Relaxed structures: Fm-3m Pt(111) on I4/mmm In(110)

5 cells of Pt(111) on 3 of In(110), with [1-21] along [001]; the film is strained by +0.8% and −2.1% in the plane and +1.0% along its normal. The learned potential PET-MAD placed the film on the substrate, for up to three pairs of terminations. DFT then relaxed up to 6 Å on each side of the interface, with the rest of the substrate held and the rest of the film rigid, and the same atoms of each slab alone.

The strained slab of Fm-3m Pt(111) alone (Pt30), relaxed in r2SCAN+rVV10:
30
Lattice="-3.3536 3.3224 0 -3.2605 -6.6448 0 0 0 25.6" pbc="T T F"
Pt -3.774 -5.512 7.136
Pt -1.799 -3.518 7.137
Pt -4.464 -2.854 7.136
Pt -2.488 -0.861 7.138
Pt -3.178 1.797 7.137
Pt -4.902 -4.389 9.425
Pt -2.928 -2.394 9.425
Pt -5.592 -1.731 9.425
Pt -0.952 -0.401 9.425
Pt -3.618 0.264 9.425
Pt -3.381 -3.922 11.679
Pt -6.046 -3.257 11.679
Pt -1.407 -1.928 11.68
Pt -4.071 -1.264 11.68
Pt -2.096 0.73 11.68
Pt -3.827 -5.45 13.934
Pt -1.852 -3.457 13.934
Pt -4.516 -2.792 13.934
Pt -2.542 -0.799 13.934
Pt -3.231 1.859 13.934
Pt -4.948 -4.339 16.204
Pt -2.973 -2.345 16.204
Pt -5.637 -1.681 16.204
Pt -0.998 -0.352 16.204
Pt -3.662 0.312 16.204
Pt -3.404 -3.89 18.513
Pt -6.068 -3.225 18.513
Pt -1.429 -1.897 18.513
Pt -4.093 -1.232 18.513
Pt -2.119 0.761 18.513
